Relaxed structures: amorphous SiO2/HfO2 with an oxide layer of 75% Te and 25% B

Each slab has the added oxide between SiO2 below and HfO2 above. Learned potentials melted, quenched and relaxed it. DFT then relaxed only its middle, for up to 12 steps.

A slab (B2Hf24O111Si24Te6), relaxed in r2SCAN:
167
Lattice="10.5 0 0 0 10.5 0 0 0 30" pbc="T T F"
O 2.502 4.258 5.176
O 5.231 5.897 5.398
O 10.445 3.09 5.594
Si 3.899 4.96 5.826
O 7.493 2.953 6.02
O 7.966 6.501 6.055
Si 1.437 3.488 6.189
O 4.702 3.563 6.153
Si 9.06 3.06 6.535
Si 6.396 6.218 6.542
O 0.376 6.528 6.568
O 3.147 6.063 6.798
O 2.119 2.193 6.853
Si 6.14 3.351 6.902
Si 9.309 6.097 6.938
O 9.16 4.525 7.179
O 5.918 7.503 7.398
O 1.319 4.409 7.549
O 6.425 4.864 7.479
Si 1.668 5.991 7.488
O 9.197 1.808 7.568
O 5.834 2.175 7.972
O 5.696 10.062 8.136
O 3.481 0.656 8.218
Si 2.323 1.757 8.406
O 9.209 6.753 8.386
Si 5.029 0.92 8.636
Si 6.169 8.598 8.557
O 7.749 8.847 8.749
O 0.892 1.212 8.927
O 1.892 6.64 8.968
Si 9.854 1.72 9.051
O 2.88 2.839 9.463
Si 8.866 7.907 9.466
O 9.754 3.227 9.672
O 10.42 8.308 9.779
O 5.524 8.093 9.93
Si 0.847 6.986 10.135
O 4.896 1.355 10.235
O 9.448 0.712 10.284
O 10.394 5.725 10.454
Si 3.808 2.476 10.757
Si 10.075 4.213 10.925
O 8.344 7.608 11.001
O 4.468 3.863 11.178
O 1.838 7.41 11.301
O 1.32 10.046 11.304
Si 4.939 7.958 11.418
Si 10.373 0.256 11.579
O 0.977 3.789 11.61
O 3.769 9.066 11.557
O 4.523 6.425 11.662
Si 2.22 8.853 11.912
O 2.863 1.989 12.004
O 8.837 4.145 11.951
Si 4.801 4.967 12.301
O 9.419 9.695 12.325
Si 9.008 8.142 12.397
O 0.295 1.493 12.575
Si 1.474 2.629 12.605
O 6.361 4.738 12.593
O 5.991 8.351 12.573
O 10.276 7.283 12.905
Si 7.72 4.036 13.129
B 6.643 7.686 13.549
O 1.995 8.618 13.498
O 3.868 4.8 13.615
O 7.997 7.875 13.638
O 7.488 2.548 13.678
O 1.749 3.356 14.043
Si 0.911 7.51 14.045
O 1.605 6.078 14.302
O 8.204 4.975 14.365
O 6.088 6.834 14.447
Si 2.52 4.745 14.528
O 8.075 10.14 14.759
O 0.283 8.342 15.311
Hf 7.54 1.459 15.352
O 5.517 0.972 15.518
Te 3.651 0.947 15.73
O 9.595 1.713 15.837
Te 7.295 5.947 15.766
O 8.95 6.744 16.004
Hf 8.663 8.837 16.012
O 2.874 4.678 16.103
O 3.285 9.593 16.075
O 1.332 0.793 16.192
B 10.479 0.792 16.182
O 6.948 7.943 16.659
O 7.435 2.954 16.77
Hf 1.449 9.121 16.898
O 10.03 10.108 16.877
O 7.508 0.086 17.255
O 4.59 7.026 17.257
O 1.775 7.296 17.373
O 3.713 1.295 17.591
Te 5.369 8.707 17.581
Te 0.609 3.265 17.846
Te 5.955 3.579 17.799
Hf 3.039 5.87 17.785
Te 8.628 0.428 18.712
O 1.457 4.76 18.659
O 6.938 4.851 18.799
O 4.151 4.354 18.9
O 1.183 9.687 18.907
O 1.383 1.996 18.993
O 8.841 9.066 18.966
O 3.803 9.288 19.004
O 6.267 2.266 19.106
O 9.777 3.642 19.083
Hf 2.827 0.563 19.251
O 6.027 8.147 19.268
O 3.216 6.597 19.851
O 7.359 0.345 20.184
O 0.407 6.723 20.286
O 8.2 6.91 20.45
O 4.107 1.289 20.536
Hf 0.326 4.825 20.551
Hf 0.472 8.61 20.57
Hf 7.26 5.3 20.733
Hf 4.176 8.159 20.726
Hf 7.487 8.689 20.712
Hf 3.977 4.941 20.75
Hf 5.919 1.704 20.942
O 5.447 6.367 21.154
O 5.712 3.775 21.284
O 2.129 4.343 21.331
O 2.31 9.154 21.263
O 9.018 4.424 21.361
O 5.647 9.426 21.42
O 9.309 9.364 21.398
O 0.405 2.72 22.985
O 3.902 2.72 22.985
O 7.404 2.723 22.984
O 0.406 7.971 22.986
O 3.903 7.971 22.988
O 7.407 7.972 22.987
O 0.41 5.248 23.181
O 3.909 5.247 23.181
O 7.409 5.249 23.178
O 0.408 10.496 23.18
O 3.908 10.496 23.181
O 7.408 10.498 23.178
Hf 2.158 4.132 23.471
Hf 5.659 4.133 23.468
Hf 9.159 4.134 23.468
Hf 2.158 9.383 23.472
Hf 5.658 9.384 23.47
Hf 9.158 9.384 23.471
Hf 0.409 1.469 24.569
Hf 3.909 1.469 24.569
Hf 7.409 1.47 24.567
Hf 0.41 6.719 24.571
Hf 3.91 6.717 24.571
Hf 7.41 6.718 24.57
O 2.155 2.762 24.944
O 5.656 2.763 24.94
O 9.156 2.763 24.94
O 2.155 8.012 24.946
O 5.656 8.013 24.942
O 9.158 8.013 24.944
O 2.159 0.321 24.995
O 5.66 0.322 24.994
O 9.158 0.322 24.994
O 2.161 5.57 24.996
O 5.661 5.572 24.994
O 9.16 5.572 24.994

A slab (B2Hf24O111Si24Te6), relaxed in r2SCAN:
167
Lattice="10.5 0 0 0 10.5 0 0 0 29" pbc="T T F"
O 4.016 4.548 5.074
O 9.2 5.596 5.146
O 1.372 5.433 5.193
O 5.059 8.904 5.155
O 6.581 5.103 5.28
O 3.246 7.139 5.253
O 7.426 7.683 5.319
O 5.934 2.507 5.438
O 7.062 10.428 5.392
O 8.515 2.015 5.541
O 2.529 9.743 5.532
O 0.161 3.307 5.714
Si 5.436 4.038 5.745
Si 2.9 5.617 5.661
Si 7.759 6.128 5.728
O 0.315 0.647 5.844
Si 3.629 8.592 5.825
Si 6.535 8.962 5.821
Si 0.003 4.905 5.867
Si 7.073 1.446 5.971
Si 9.963 1.967 6.244
Si 1.467 10.311 6.617
O 2.956 5.472 7.287
O 7.894 6.068 7.339
O 0.84 8.974 7.335
O 5.168 4.098 7.361
O 10.377 5.223 7.466
O 3.792 8.636 7.461
O 6.391 8.9 7.46
O 7.075 1.338 7.59
O 2.117 0.875 7.69
O 5.305 6.587 7.82
O 9.82 1.981 7.864
Si 4.356 5.309 8.085
O 4.625 1.343 8.169
Si 5.158 8.145 8.202
Si 9.157 5.873 8.319
Si 0.157 8.591 8.743
Si 3.122 1.511 8.794
Si 6.078 1.809 8.752
O 9.54 7.396 8.77
O 6.634 3.306 9.079
O 9.982 10.005 9.158
Si 9.921 1.128 9.316
O 2.728 3.054 9.277
O 8.819 4.822 9.529
O 4.11 5.141 9.646
O 1.333 8.025 9.665
O 5.133 8.417 9.777
O 3.047 0.604 10.132
O 6.153 1.107 10.211
Si 7.432 4.185 10.161
O 8.667 1.284 10.319
O 0.671 1.597 10.267
Si 2.834 4.372 10.28
O 1.673 5.517 10.393
O 6.599 5.502 10.511
Si 1.679 7.081 10.933
Si 1.831 0.871 11.177
Si 7.352 1.55 11.22
Si 4.598 8.223 11.307
Te 7.349 7.097 11.361
O 3.151 7.596 11.389
O 7.472 3.174 11.472
O 1.314 9.917 11.637
O 3.188 4.01 11.805
O 5.554 7.105 12.021
O 4.982 9.592 12.083
O 0.703 7.338 12.184
O 2.411 1.676 12.443
O 7.043 0.726 12.589
O 8.12 5.955 12.611
O 7.447 8.664 12.841
Si 6.307 9.806 13.025
Si 3.059 3.014 13.086
Te 0.417 9.196 13.138
O 0.022 0.661 13.696
O 4.612 2.923 13.682
Te 5.754 4.613 13.919
O 1.938 9.204 14.245
O 2.229 3.526 14.36
Te 8.621 6.846 14.468
O 5.703 9.775 14.544
O 7.04 3.445 14.753
O 9.38 5.175 15.018
O 6.891 6.232 14.958
O 7.734 0.58 15.432
Hf 9.625 0.905 15.368
O 4.65 4.97 15.406
O 10.142 9.348 15.616
B 5.373 9.214 15.769
O 3.102 1.194 15.853
O 4.725 8.063 15.916
Te 6.122 1.454 16.024
Hf 1.938 10.187 16.041
O 9.51 2.852 16.097
Hf 3.143 3.307 16.154
Te 8.22 4.269 16.32
O 8.753 7.511 16.376
B 9.318 8.738 16.564
O 0.569 0.998 16.816
O 5.671 10.053 16.895
O 4.782 2.787 17.147
Hf 4.608 6.421 17.113
O 2.949 5.21 17.16
O 7.222 2.371 17.328
O 2.358 8.939 17.52
O 9.071 9.457 17.669
O 1.994 3.115 17.855
O 9.603 4.53 17.866
Hf 0.07 2.682 18.024
O 5.854 5.105 18.008
O 5.785 7.66 18.431
Hf 5.809 3.014 18.917
O 5.691 1.098 19.101
Hf 2.462 4.793 19.145
O 3.616 6.547 19.093
Hf 5.75 9.656 19.125
O 9.633 1.47 19.181
O 1.013 6.465 19.252
Hf 2.315 8.164 19.3
Hf 9.755 5.593 19.55
O 8.158 6.7 19.52
Hf 9.388 10.09 19.486
Hf 6.346 6.1 19.656
O 4.126 3.837 19.865
O 0.581 3.914 19.86
O 7.326 4.07 19.893
O 0.579 9.105 19.924
O 4.005 9.123 19.942
O 7.551 9.376 19.961
O 2.345 5.192 21.569
O 5.847 5.193 21.568
O 9.345 5.192 21.567
O 2.344 10.444 21.58
O 5.847 10.443 21.578
O 9.344 10.444 21.583
O 2.346 2.663 21.767
O 5.843 2.664 21.768
O 9.344 2.665 21.769
O 2.345 7.918 21.773
O 5.844 7.917 21.772
O 9.345 7.917 21.773
Hf 0.595 3.778 22.05
Hf 4.094 3.777 22.052
Hf 7.593 3.779 22.05
Hf 0.595 9.031 22.065
Hf 4.096 9.03 22.063
Hf 7.595 9.031 22.064
Hf 2.345 1.194 23.163
Hf 5.844 1.192 23.162
Hf 9.343 1.196 23.164
Hf 2.344 6.439 23.155
Hf 5.844 6.44 23.155
Hf 9.344 6.438 23.155
O 0.594 5.144 23.525
O 4.096 5.143 23.525
O 7.597 5.145 23.525
O 0.596 10.398 23.54
O 4.099 10.396 23.537
O 7.593 10.397 23.539
O 0.595 2.34 23.579
O 4.093 2.338 23.583
O 7.592 2.34 23.581
O 0.595 7.584 23.584
O 4.093 7.584 23.585
O 7.592 7.584 23.583

A slab (B2Hf24O111Si24Te6), relaxed in r2SCAN:
167
Lattice="10.5 0 0 0 10.5 0 0 0 30" pbc="T T F"
O 6.726 3.791 5.338
O 4.233 2.712 5.408
O 1.91 1.123 5.797
O 9.252 4.657 5.834
Si 5.255 3.833 6.023
O 4.84 5.424 6.002
O 0.233 6.815 6.151
O 0.331 9.541 6.173
Si 3.357 1.663 6.324
Si 7.985 3.82 6.366
O 4.16 0.255 6.552
O 8.543 8.26 6.627
O 8.288 2.269 6.685
Si 10.364 5.351 6.79
Si 10.164 8.204 6.786
Si 1.011 0.326 6.899
O 1.026 4.237 6.932
O 6.202 9.382 7.026
O 4.175 7.852 7.158
Si 4.406 6.244 7.368
Si 4.647 9.438 7.405
O 10.489 1.35 7.604
O 2.946 2.609 7.605
O 5.408 3.419 7.62
Si 7.622 9.087 7.68
O 7.623 4.59 7.756
O 3.037 5.492 7.758
Si 8.918 1.454 7.923
Si 2.288 4.052 7.934
O 8.337 10.475 8.016
O 1.908 10.267 8.123
O 9.9 5.67 8.322
O 10.433 8.205 8.4
Si 6.268 4.406 8.609
O 5.475 5.844 8.576
O 4.267 9.809 8.946
O 7.386 8.302 9.065
O 8.599 2.178 9.32
Si 10.288 6.881 9.328
O 1.903 3.983 9.501
Si 2.759 10.121 9.48
O 6.534 3.627 9.986
O 1.182 6.454 10.038
O 2.492 0.941 10.412
O 2.369 8.875 10.439
O 9.188 7.185 10.503
Si 7.746 2.723 10.574
Si 7.835 8.094 10.579
Si 1.803 5.098 10.683
O 6.571 7.326 11.26
O 0.164 1.975 11.442
O 3.251 5.21 11.407
O 8.082 9.467 11.411
O 7.263 1.489 11.515
O 8.697 3.698 11.453
Si 1.536 1.169 11.715
O 0.692 4.565 11.727
Si 2.171 8.963 12.046
Si 10.168 3.393 12.051
O 5.697 4.851 12.134
O 1.133 10.208 12.314
Si 7.44 0.123 12.368
O 1.62 7.591 12.646
O 2.313 2.04 12.82
O 3.555 9.423 12.752
Si 4.05 5.069 12.853
Te 6.583 6.308 12.912
O 6.012 10.15 12.947
O 4.238 3.586 13.617
O 4.766 6.507 13.563
O 8.448 0.328 13.654
O 10.063 3.288 13.687
O 2.626 5.34 13.839
Si 4.637 10.031 13.778
Si 3.327 2.34 14.034
O 10.42 6.174 14.007
O 4.19 1 14.317
O 7.864 4.865 14.466
Te 1.718 6.801 14.468
O 7.757 8.247 14.728
Te 9.184 9.334 14.704
Te 9.624 4.658 14.958
O 4.747 9.007 15.022
O 2.46 2.69 15.401
O 1.602 5.622 16.185
B 4.294 8.739 16.284
O 9.164 10.189 16.416
Te 6.343 4.675 16.588
Te 1.405 1.761 16.678
O 4.31 7.449 16.788
O 0.157 3.125 16.934
O 10.044 6.608 16.937
O 7.8 3.614 17.01
O 4.941 3.564 17.093
B 0.721 5.935 17.134
O 3.809 9.77 17.066
O 2.493 2.175 18.188
O 7.986 1.393 18.402
O 6.189 5.472 18.401
Hf 9.189 10.158 18.433
Hf 9.169 3.038 18.513
O 0.908 5.568 18.47
O 8.272 8.33 18.547
O 0.046 1.289 18.645
Hf 4.556 6.881 18.698
O 5.702 8.617 18.716
O 0.281 8.742 18.705
O 5.194 1.433 18.886
Hf 4.217 3.252 19.01
O 8.818 5.035 18.953
Hf 9.642 6.89 18.972
Hf 4.333 10.088 18.956
O 3.459 5.213 19.195
O 3.216 8.123 19.479
O 2.687 0.044 20.001
Hf 6.851 1.437 20.138
Hf 1.395 1.598 20.162
Hf 1.687 4.912 20.211
Hf 7.187 5.072 20.248
Hf 7.016 8.491 20.235
Hf 1.506 8.795 20.241
O 8.068 10.255 20.25
O 8.019 3.128 20.272
O 0.263 3.418 20.399
O 2.776 3.144 20.47
O 5.554 3.464 20.537
O 0.576 6.829 20.632
O 5.62 6.753 20.605
O 8.223 6.828 20.582
O 5.553 10.224 20.721
O 0.305 10.392 20.776
O 1.478 1.583 22.322
O 6.728 1.585 22.321
O 1.476 5.073 22.323
O 6.727 5.075 22.323
O 1.474 8.574 22.319
O 6.724 8.579 22.318
O 4.201 1.575 22.522
O 9.449 1.577 22.516
O 4.199 5.073 22.523
O 9.449 5.076 22.519
O 4.196 8.571 22.516
O 9.447 8.577 22.51
Hf 0.065 3.326 22.806
Hf 5.315 3.325 22.809
Hf 0.061 6.825 22.802
Hf 5.31 6.823 22.805
Hf 0.062 10.327 22.802
Hf 5.31 10.323 22.803
Hf 2.726 1.573 23.909
Hf 7.976 1.575 23.906
Hf 2.725 5.07 23.911
Hf 7.976 5.075 23.908
Hf 2.724 8.569 23.906
Hf 7.976 8.575 23.902
O 1.431 3.325 24.284
O 3.874 3.321 24.335
O 6.682 3.328 24.285
O 9.124 3.324 24.329
O 1.428 6.822 24.278
O 3.869 6.823 24.333
O 6.68 6.83 24.276
O 9.121 6.829 24.327
O 1.428 10.327 24.276
O 3.869 10.318 24.329
O 6.679 10.329 24.275
O 9.121 10.323 24.327

A slab (B2Hf24O111Si24Te6), relaxed in r2SCAN:
167
Lattice="10.5 0 0 0 10.5 0 0 0 30" pbc="T T F"
O 2.177 1.953 5.133
O 4.917 3.121 5.396
O 10.025 1.533 5.551
O 7.594 2.522 5.648
O 1.139 9.95 5.653
O 7.888 10.375 5.78
Si 1.027 1.058 5.912
Si 3.613 2.255 5.906
O 4.228 0.771 6.08
Si 8.544 1.323 6.196
Si 6.32 3.353 6.232
O 6.665 4.953 6.24
O 7.317 7.693 6.178
O 0.892 7.412 6.392
O 9.104 5.886 6.513
O 3.289 8.769 6.531
O 0.946 4.78 6.734
Si 1.653 8.799 6.701
Si 7.544 6.204 6.82
Si 7.343 9.203 6.781
Si 0.102 6.146 7.042
Si 4.272 9.977 7.05
O 3.107 3.1 7.207
O 5.803 9.532 7.172
O 1.308 1.248 7.517
O 6.145 2.661 7.711
Si 2.081 4.221 7.742
O 8.712 1.345 7.841
O 3.034 5.487 8.097
O 8.376 9.32 8.061
O 1.35 9.315 8.242
O 3.615 0.023 8.435
O 7.179 6.339 8.399
Si 2.012 0.276 8.629
O 10.498 6.438 8.622
Si 8.544 0.18 8.965
Si 5.718 2.917 9.236
O 1.494 3.837 9.203
O 4.765 6.964 9.15
O 5.011 4.347 9.331
Si 3.999 5.597 9.332
O 9.039 4.609 9.735
Si 6.308 6.946 9.657
O 6.466 8.522 9.877
O 7.303 0.355 9.98
O 1.956 1.042 10.005
O 7.101 3.001 10.006
Si 9.91 5.931 10.047
O 9.752 0.121 10.119
O 4.853 1.871 10.114
Si 8.359 3.579 10.749
Si 1.819 4.51 10.667
O 3.121 5.489 10.679
O 9.002 6.989 10.858
Si 6.789 9.648 10.955
O 0.573 5.438 11.058
O 6.382 6.173 11.066
O 9.35 2.42 11.2
Si 2.164 1.666 11.473
Si 9.853 0.919 11.58
O 2.192 3.272 11.598
Si 4.994 1.369 11.684
O 5.62 10.373 11.787
O 7.773 8.942 12.01
O 7.782 4.268 12.121
O 3.481 1.129 12.203
O 0.832 1.177 12.167
Te 5.883 4.513 12.329
Si 8.648 7.624 12.325
O 1.885 7.547 12.425
O 5.8 2.474 12.559
B 0.883 8.344 12.908
O 9.232 0.344 12.963
O 10.087 7.98 12.952
O 1.236 9.554 13.43
O 7.919 6.837 13.52
Te 3.478 7.355 13.519
O 3.258 5.489 13.654
O 0.123 4.406 13.859
Te 9.343 3.154 14.123
O 6.223 5.03 14.122
Te 10.464 10.36 14.662
Si 6.939 6.405 14.759
O 0.108 1.776 14.884
O 2.627 3.126 15.03
O 5.786 7.529 15.051
O 2.549 7.674 15.072
Te 2.115 4.9 15.305
O 1.736 0.043 15.628
O 8.734 3.538 15.828
O 7.674 6.123 16.144
O 3.631 5.256 16.378
O 4.324 9.329 16.396
Hf 2.035 1.907 16.556
Te 6.071 8.899 16.716
O 0.349 8.471 16.767
Hf 2.359 8.872 16.788
O 0.928 3.55 17.189
O 0.487 6.188 17.308
B 10.32 7.36 17.345
O 3.696 1.498 17.43
O 0.344 1.146 17.538
O 7.856 1.337 17.5
Hf 9.367 2.568 17.522
O 5.899 7.422 17.988
Hf 7.621 5.728 18.148
O 2.866 7.411 18.125
O 9.149 7.416 18.133
Hf 4.117 5.631 18.281
O 5.928 4.808 18.397
O 9.115 4.425 18.474
O 5.906 9.926 18.495
O 2.258 9.89 18.592
Hf 0.718 4.879 18.809
O 2.655 4.611 19.017
O 9.298 10.017 19.079
Hf 7.556 0.636 19.325
Hf 4.063 0.779 19.251
Hf 0.569 0.491 19.46
O 2.277 1.806 19.649
O 5.806 1.812 19.637
O 9.394 2.044 19.554
Hf 2.43 8.144 19.988
Hf 5.807 8.183 20.03
Hf 9.276 8.232 20.035
O 0.63 6.506 20.116
O 7.585 6.593 20.079
O 4.209 6.628 20.172
O 4.112 9.295 20.266
O 0.666 9.097 20.4
O 7.467 9.193 20.434
O 0.579 3.933 20.855
O 4.139 3.868 21.122
O 7.603 3.889 21.08
O 4.048 1.367 21.339
O 7.681 1.364 21.331
O 0.516 1.365 21.362
Hf 2.404 2.845 21.456
Hf 5.863 2.857 21.487
Hf 9.322 2.864 21.511
O 2.345 7.319 21.919
O 5.846 7.318 21.913
O 9.359 7.315 21.918
Hf 0.616 5.781 22.117
Hf 4.116 5.784 22.116
Hf 7.621 5.782 22.115
O 2.365 4.796 22.614
O 5.866 4.798 22.613
O 9.365 4.792 22.623
O 2.349 9.889 22.595
O 5.855 9.891 22.584
O 9.35 9.885 22.598
Hf 0.595 0.488 23.143
Hf 4.097 0.49 23.132
Hf 7.598 0.49 23.144
O 2.355 1.826 23.298
O 5.854 1.826 23.3
O 9.356 1.822 23.316
Hf 2.352 8.221 23.724
Hf 5.853 8.226 23.719
Hf 9.355 8.218 23.726
O 0.606 6.967 23.862
O 4.106 6.971 23.856
O 7.606 6.973 23.853
O 0.602 9.408 24.444
O 4.108 9.412 24.436
O 7.595 9.411 24.444

A slab (B2Hf24O111Si24Te6), relaxed in r2SCAN:
167
Lattice="10.5 0 0 0 10.5 0 0 0 30" pbc="T T F"
O 7.251 0.693 5.426
O 4.544 0.043 5.51
O 0.292 7.362 5.457
O 9.718 9.804 5.542
O 1.915 9.595 5.582
O 3.735 7.748 5.651
O 5.562 2.706 5.9
O 0.119 4.393 5.875
Si 0.486 8.895 6.027
Si 3.477 9.357 6.032
Si 5.759 1.071 6.063
Si 8.717 0.44 6.158
O 9.642 1.796 6.157
O 4.323 5.068 6.157
Si 0.344 5.976 6.354
Si 3.5 6.407 6.613
Si 5.507 4.121 6.772
O 1.92 6.02 6.831
Si 10.071 3.192 6.869
O 6.832 5.11 6.904
O 9.479 6.137 7.283
O 8.721 3.647 7.634
O 8.28 10.356 7.63
O 5.866 0.78 7.66
O 0.529 8.757 7.661
O 3.595 9.379 7.661
Si 8.234 5.179 7.771
O 4.152 6.838 8.04
O 6.113 8.684 8.046
O 0.654 3.058 8.085
O 5.189 3.599 8.28
Si 6.819 10.139 8.313
Si 4.563 8.34 8.465
O 0.574 0.648 8.657
Si 0.458 9.596 9.033
Si 0.146 2.056 9.297
O 8.091 5.427 9.371
O 9.082 1.921 9.749
O 7.056 0.145 9.851
Si 5.26 3.565 9.867
O 9.68 9.206 9.955
O 1.753 9.265 9.98
O 4.584 8.468 10.053
O 6.602 2.741 10.212
O 5.35 5.112 10.349
Si 7.661 1.552 10.453
O 0.97 2.571 10.555
O 3.986 2.941 10.694
Si 8.607 5.474 10.918
O 9.312 6.894 11.144
O 9.793 4.429 11.343
Si 9.606 8.438 11.389
Si 4.697 8.393 11.641
Si 1.82 9.479 11.6
Si 0.603 3.573 11.758
O 7.327 5.324 11.896
Si 5.699 5.431 11.913
O 2.038 4.356 11.998
O 1.691 0.464 12.102
O 7.859 1.502 12.057
Si 3.458 3.51 12.143
O 3.198 8.755 12.149
O 5.13 6.935 12.232
O 0.547 8.565 12.155
O 5.799 9.393 12.24
O 8.443 9.072 12.273
O 4.691 4.416 12.708
O 0.3 2.71 13.11
Si 7.128 9.263 13.188
B 7.291 1.4 13.301
O 3.152 2.357 13.268
O 7.249 0.19 13.927
Te 1.547 1.526 13.981
O 6.724 2.428 13.994
Te 2.244 7.032 13.988
O 7.021 8.124 14.285
O 6.624 5.486 14.389
O 3.728 6.306 14.831
O 2.141 8.74 14.833
O 0.806 6.299 14.971
Hf 5.567 7.124 15.225
Te 5.423 1.915 15.466
O 1.643 2.717 15.499
Te 9.838 7.518 15.585
O 4.622 8.797 15.637
Te 7.278 4.674 15.949
O 5.488 3.69 16.059
O 8.981 5.971 16.157
Si 3.124 9.052 16.242
O 2.911 0.096 16.643
O 6.56 1.149 16.657
B 1.092 2.29 16.738
O 10.39 1.678 16.821
O 6.353 6.148 16.802
O 2.667 7.868 17.218
O 10.372 7.942 17.26
O 1.852 2.513 17.856
O 1.148 5.739 18.351
O 4.65 2.23 18.52
O 8.083 4.942 18.489
O 8.169 10.238 18.528
Hf 3.029 0.924 18.627
O 8.136 2.257 18.572
O 4.613 5.048 18.611
O 4.835 7.546 18.569
O 8.042 7.486 18.598
O 4.753 10.235 18.578
Hf 9.753 1.001 18.672
Hf 9.752 6.296 18.731
Hf 3.028 6.435 18.657
O 1.112 10.479 18.685
Hf 6.412 1.085 18.829
Hf 6.391 6.345 18.998
Hf 4.646 3.644 20.034
O 10.099 7.817 20.017
O 10.113 2.49 20.098
Hf 8.167 3.645 20.053
Te 1.289 3.711 20.058
O 2.756 7.83 20.063
Hf 4.701 8.916 20.07
Hf 8.166 8.912 20.058
Hf 1.151 9.117 20.136
O 2.774 2.484 20.271
O 6.388 2.532 20.307
O 6.422 5.007 20.54
O 2.928 5.078 20.517
O 9.754 5.125 20.482
O 6.423 7.782 20.48
O 2.969 10.326 20.49
O 6.45 10.306 20.5
O 9.846 10.305 20.542
O 1.16 3.918 22.185
O 4.659 3.916 22.183
O 8.156 3.919 22.186
O 1.161 9.169 22.182
O 4.658 9.165 22.183
O 8.157 9.168 22.18
O 1.16 1.195 22.378
O 4.658 1.192 22.378
O 8.158 1.195 22.377
O 1.158 6.444 22.376
O 4.658 6.441 22.378
O 8.158 6.443 22.377
Hf 2.908 0.078 22.669
Hf 6.408 0.078 22.668
Hf 9.908 0.081 22.664
Hf 2.907 5.327 22.666
Hf 6.407 5.327 22.669
Hf 9.907 5.329 22.669
Hf 1.16 2.664 23.769
Hf 4.659 2.663 23.767
Hf 8.159 2.663 23.768
Hf 1.159 7.914 23.765
Hf 4.659 7.911 23.767
Hf 8.159 7.914 23.764
O 2.909 3.955 24.139
O 6.406 3.954 24.141
O 9.908 3.957 24.141
O 2.908 9.204 24.14
O 6.409 9.205 24.14
O 9.908 9.207 24.134
O 2.908 1.514 24.195
O 6.409 1.514 24.194
O 9.908 1.516 24.193
O 2.907 6.763 24.191
O 6.408 6.764 24.193
O 9.908 6.767 24.192
